Relaxed structures: Sr2SnI6

In Sr2SnI6, one Sn atom in 4 was replaced by In or Bi. All runs used one cell of 36 atoms, in which the atoms and the lattice relaxed.

Sr2SnI6 (R-3m), relaxed in r2SCAN+D3(BJ):
{"group": "R-3m", "cell": {"a": 4.672, "c": 63.238}, "sites": [["I", "6c", 0, 0, 0.0812], ["I", "6c", 0, 0, 0.1937], ["I", "6c", 0, 0, 0.3056], ["Sn", "3a", 0, 0, 0], ["Sr", "6c", 0, 0, 0.4437]]}

Sr2SnI6 (R-3m), relaxed in rVV10:
{"group": "R-3m", "cell": {"a": 4.681, "c": 62.26}, "sites": [["I", "6c", 0, 0, 0.0805], ["I", "6c", 0, 0, 0.1927], ["I", "6c", 0, 0, 0.3042], ["Sn", "3a", 0, 0, 0], ["Sr", "6c", 0, 0, 0.4439]]}

Sr2SnI6 (R-3m), relaxed in r2SCAN+D3(BJ)-ATM:
{"group": "R-3m", "cell": {"a": 4.677, "c": 63.464}, "sites": [["I", "6c", 0, 0, 0.0813], ["I", "6c", 0, 0, 0.1938], ["I", "6c", 0, 0, 0.3057], ["Sn", "3a", 0, 0, 0], ["Sr", "6c", 0, 0, 0.4437]]}

Sr2SnI6 (R-3m), relaxed in HSE06+D3(BJ):
{"group": "R-3m", "cell": {"a": 4.599, "c": 61.195}, "sites": [["I", "6c", 0, 0, 0.0804], ["I", "6c", 0, 0, 0.1926], ["I", "6c", 0, 0, 0.3047], ["Sn", "3a", 0, 0, 0], ["Sr", "6c", 0, 0, 0.4439]]}

In substituting for Sn in Sr2SnI6 (R-3m), 1 in 4, spin-polarized, relaxed in r2SCAN+D3(BJ):
{"group": "R-3m", "cell": {"a": 9.332, "c": 63.178}, "sites": [["I", "6c", 0, 0, 0.081], ["I", "6c", 0, 0, 0.1937], ["I", "6c", 0, 0, 0.3056], ["I", "18h", 0.0001, 0.5001, 0.8063], ["I", "18h", 0.0003, 0.5001, 0.081], ["I", "18h", 0.0047, 0.5024, 0.6941], ["In", "3a", 0, 0, 0], ["Sn", "9e", 0, 0.5, 0], ["Sr", "6c", 0, 0, 0.4437], ["Sr", "18h", 0, 0.5, 0.4436]]}

In substituting for Sn in Sr2SnI6 (R-3m), 1 in 4, spin-polarized, relaxed in rVV10:
{"group": "R-3m", "cell": {"a": 9.354, "c": 62.201}, "sites": [["I", "6c", 0, 0, 0.0803], ["I", "6c", 0, 0, 0.1927], ["I", "6c", 0, 0, 0.3041], ["I", "18h", 0.0003, 0.5001, 0.8073], ["I", "18h", 0.0004, 0.5002, 0.0804], ["I", "18h", 0.0026, 0.5013, 0.6956], ["In", "3a", 0, 0, 0], ["Sn", "9e", 0, 0.5, 0], ["Sr", "6c", 0, 0, 0.4439], ["Sr", "18h", 0, 0.5, 0.4438]]}

In substituting for Sn in Sr2SnI6 (R-3m), 1 in 4, spin-polarized, relaxed in r2SCAN+D3(BJ)-ATM:
{"group": "R-3m", "cell": {"a": 9.343, "c": 63.404}, "sites": [["I", "6c", 0, 0, 0.0811], ["I", "6c", 0, 0, 0.1939], ["I", "6c", 0, 0, 0.3057], ["I", "18h", 0.0001, 0.5001, 0.8062], ["I", "18h", 0.0002, 0.5001, 0.0811], ["I", "18h", 0.0047, 0.5024, 0.694], ["In", "3a", 0, 0, 0], ["Sn", "9e", 0, 0.5, 0], ["Sr", "6c", 0, 0, 0.4437], ["Sr", "18h", 0, 0.5, 0.4436]]}

In substituting for Sn in Sr2SnI6 (R-3m), 1 in 4, spin-polarized, relaxed in HSE06+D3(BJ):
{"group": "R-3m", "cell": {"a": 9.188, "c": 61.128}, "sites": [["I", "6c", 0, 0, 0.0803], ["I", "6c", 0, 0, 0.1927], ["I", "6c", 0, 0, 0.3047], ["I", "18h", 0.0002, 0.5001, 0.8074], ["I", "18h", 0.0005, 0.5002, 0.0801], ["I", "18h", 0.0061, 0.503, 0.695], ["In", "3a", 0, 0, 0], ["Sn", "9e", 0, 0.5, 0], ["Sr", "6c", 0, 0, 0.4438], ["Sr", "18h", 0.0001, 0.5001, 0.4437]]}

Bi substituting for Sn in Sr2SnI6 (R-3m), 1 in 4, spin-polarized, relaxed in r2SCAN+D3(BJ):
{"group": "R-3m", "cell": {"a": 9.445, "c": 62.343}, "sites": [["Bi", "3a", 0, 0, 0], ["I", "6c", 0, 0, 0.0808], ["I", "6c", 0, 0, 0.1941], ["I", "6c", 0, 0, 0.3056], ["I", "18h", 0.001, 0.5005, 0.8061], ["I", "18h", 0.0013, 0.5006, 0.081], ["I", "18h", 0.0015, 0.5008, 0.3063], ["Sn", "9e", 0, 0.5, 0], ["Sr", "6c", 0, 0, 0.4438], ["Sr", "18h", 0.0002, 0.5001, 0.5566]]}

Bi substituting for Sn in Sr2SnI6 (R-3m), 1 in 4, spin-polarized, relaxed in rVV10:
{"group": "R-3m", "cell": {"a": 9.456, "c": 61.489}, "sites": [["Bi", "3a", 0, 0, 0], ["I", "6c", 0, 0, 0.0804], ["I", "6c", 0, 0, 0.1929], ["I", "6c", 0, 0, 0.3043], ["I", "18h", 0.0007, 0.5004, 0.8072], ["I", "18h", 0.001, 0.5005, 0.0804], ["I", "18h", 0.0013, 0.5006, 0.6952], ["Sn", "9e", 0, 0.5, 0], ["Sr", "6c", 0, 0, 0.444], ["Sr", "18h", 0, 0.5, 0.5563]]}

Bi substituting for Sn in Sr2SnI6 (R-3m), 1 in 4, spin-polarized, relaxed in r2SCAN+D3(BJ)-ATM:
{"group": "R-3m", "cell": {"a": 9.457, "c": 62.576}, "sites": [["Bi", "3a", 0, 0, 0], ["I", "6c", 0, 0, 0.0809], ["I", "6c", 0, 0, 0.1942], ["I", "6c", 0, 0, 0.3057], ["I", "18h", 0.001, 0.5005, 0.806], ["I", "18h", 0.0012, 0.5006, 0.0811], ["I", "18h", 0.0015, 0.5007, 0.3064], ["Sn", "9e", 0, 0.5, 0], ["Sr", "6c", 0, 0, 0.4438], ["Sr", "18h", 0.0002, 0.5001, 0.5566]]}

Bi substituting for Sn in Sr2SnI6 (R-3m), 1 in 4, spin-polarized, relaxed in HSE06+D3(BJ):
{"group": "R-3m", "cell": {"a": 9.309, "c": 60.165}, "sites": [["Bi", "3a", 0, 0, 0], ["I", "6c", 0, 0, 0.0799], ["I", "6c", 0, 0, 0.1931], ["I", "6c", 0, 0, 0.3047], ["I", "18h", 0.0015, 0.5008, 0.8072], ["I", "18h", 0.0018, 0.5009, 0.0801], ["I", "18h", 0.0018, 0.5009, 0.3054], ["Sn", "9e", 0, 0.5, 0], ["Sr", "6c", 0, 0, 0.444], ["Sr", "18h", 0.0003, 0.5002, 0.5566]]}
